Relaxed structures: Fm-3m Ir(110) on Cmcm BaPd(010)

6 cells of Ir(110) on 3 of BaPd(010), with [1-1-2] along [001]; the film is strained by −0.7% and −1.8% in the plane and +1.0% along its normal. The learned potential PET-MAD placed the film on the substrate, for up to three pairs of terminations. DFT then relaxed up to 6 Å on each side of the interface, with the rest of the substrate held and the rest of the film rigid, and the same atoms of each slab alone.

The interface (Ba12Ir54Pd12), relaxed in r2SCAN+rVV10:
78
Lattice="0 4.611 0 -13.1841 0 0 0 0 35.84" pbc="T T F"
Ba -10.986 1.16 6.861
Ba -6.592 1.16 6.861
Ba -2.197 1.16 6.861
Pd -8.793 3.467 7.841
Pd -4.398 3.467 7.841
Pd -0.003 3.467 7.841
Pd -13.181 1.16 9.342
Pd -8.786 1.16 9.342
Pd -4.391 1.16 9.342
Ba -10.989 3.462 10.181
Ba -6.594 3.462 10.181
Ba -2.2 3.462 10.181
Ba -4.366 1.065 12.712
Ba -8.819 1.232 12.726
Ba -0.004 1.154 12.777
Pd -10.995 3.438 13.365
Pd -2.183 3.515 13.397
Pd -6.582 3.441 13.522
Pd -6.588 1.116 15.328
Ba -4.388 2.884 15.842
Ba -8.767 3.929 15.84
Ba -13.159 3.405 15.899
Pd -2.26 0.47 16.866
Pd -10.882 1.715 16.871
Ir -6.571 1.093 18.157
Ir -13.163 1.092 18.279
Ir -2.174 2.674 18.305
Ir -10.968 4.12 18.307
Ir -8.771 2.559 18.354
Ir -4.37 4.236 18.355
Ir -6.57 3.397 19.499
Ir -8.752 0.277 19.59
Ir -2.153 0.354 19.591
Ir -10.988 1.829 19.592
Ir -4.39 1.906 19.591
Ir -13.163 3.397 19.606
Ir -6.571 1.091 20.925
Ir -13.163 1.091 20.986
Ir -8.772 2.611 21.003
Ir -2.185 2.644 20.994
Ir -10.956 4.149 20.995
Ir -4.37 4.183 21.004
Ir -2.176 0.332 22.341
Ir -10.965 1.851 22.341
Ir -6.571 3.397 22.322
Ir -8.756 0.317 22.351
Ir -4.385 1.866 22.351
Ir -13.163 3.397 22.355
Ir -13.162 1.091 23.71
Ir -6.57 1.091 23.71
Ir -8.768 2.628 23.71
Ir -2.175 2.628 23.71
Ir -10.965 4.165 23.71
Ir -4.373 4.165 23.71
Ir -8.768 0.323 25.035
Ir -2.176 0.323 25.035
Ir -10.966 1.859 25.035
Ir -4.373 1.859 25.035
Ir -13.163 3.397 25.035
Ir -6.571 3.397 25.035
Ir -13.162 1.091 26.423
Ir -6.57 1.091 26.423
Ir -8.768 2.628 26.423
Ir -2.176 2.628 26.423
Ir -10.965 4.165 26.423
Ir -4.373 4.165 26.423
Ir -8.765 0.322 27.827
Ir -2.173 0.322 27.827
Ir -10.963 1.859 27.827
Ir -4.37 1.859 27.827
Ir -13.16 3.396 27.827
Ir -6.568 3.396 27.827
Ir -13.158 1.089 29.049
Ir -6.566 1.089 29.049
Ir -8.763 2.626 29.049
Ir -2.171 2.626 29.049
Ir -10.96 4.163 29.049
Ir -4.368 4.163 29.049

The strained slab of Fm-3m Ir(110) alone (Ir54), relaxed in r2SCAN+rVV10:
54
Lattice="0 4.611 0 -13.1841 0 0 0 0 24" pbc="T T F"
Ir -13.163 1.085 6.657
Ir -6.571 1.085 6.657
Ir -8.768 2.622 6.657
Ir -2.176 2.622 6.657
Ir -10.966 4.159 6.657
Ir -4.374 4.159 6.657
Ir -8.768 0.317 7.881
Ir -2.176 0.317 7.88
Ir -10.965 1.853 7.88
Ir -4.373 1.853 7.88
Ir -13.162 3.39 7.881
Ir -6.57 3.39 7.88
Ir -13.162 1.085 9.286
Ir -6.57 1.085 9.286
Ir -8.768 2.622 9.286
Ir -2.176 2.622 9.286
Ir -10.965 4.159 9.286
Ir -4.373 4.159 9.286
Ir -8.768 0.317 10.662
Ir -2.176 0.317 10.662
Ir -10.966 1.854 10.662
Ir -4.374 1.854 10.662
Ir -13.163 3.391 10.662
Ir -6.571 3.391 10.662
Ir -13.163 1.086 12.009
Ir -6.571 1.086 12.009
Ir -8.768 2.623 12.009
Ir -2.176 2.623 12.009
Ir -10.966 4.16 12.009
Ir -4.374 4.16 12.009
Ir -8.769 0.317 13.334
Ir -2.177 0.317 13.334
Ir -10.966 1.854 13.334
Ir -4.374 1.854 13.334
Ir -13.164 3.391 13.334
Ir -6.572 3.391 13.334
Ir -13.163 1.085 14.722
Ir -6.571 1.085 14.722
Ir -8.768 2.622 14.722
Ir -2.176 2.622 14.722
Ir -10.966 4.159 14.722
Ir -4.374 4.159 14.722
Ir -8.766 0.316 16.126
Ir -2.174 0.316 16.126
Ir -10.963 1.853 16.126
Ir -4.371 1.853 16.126
Ir -13.161 3.39 16.126
Ir -6.569 3.39 16.126
Ir -13.158 1.084 17.348
Ir -6.566 1.084 17.348
Ir -8.764 2.621 17.348
Ir -2.172 2.621 17.348
Ir -10.961 4.158 17.348
Ir -4.369 4.158 17.348
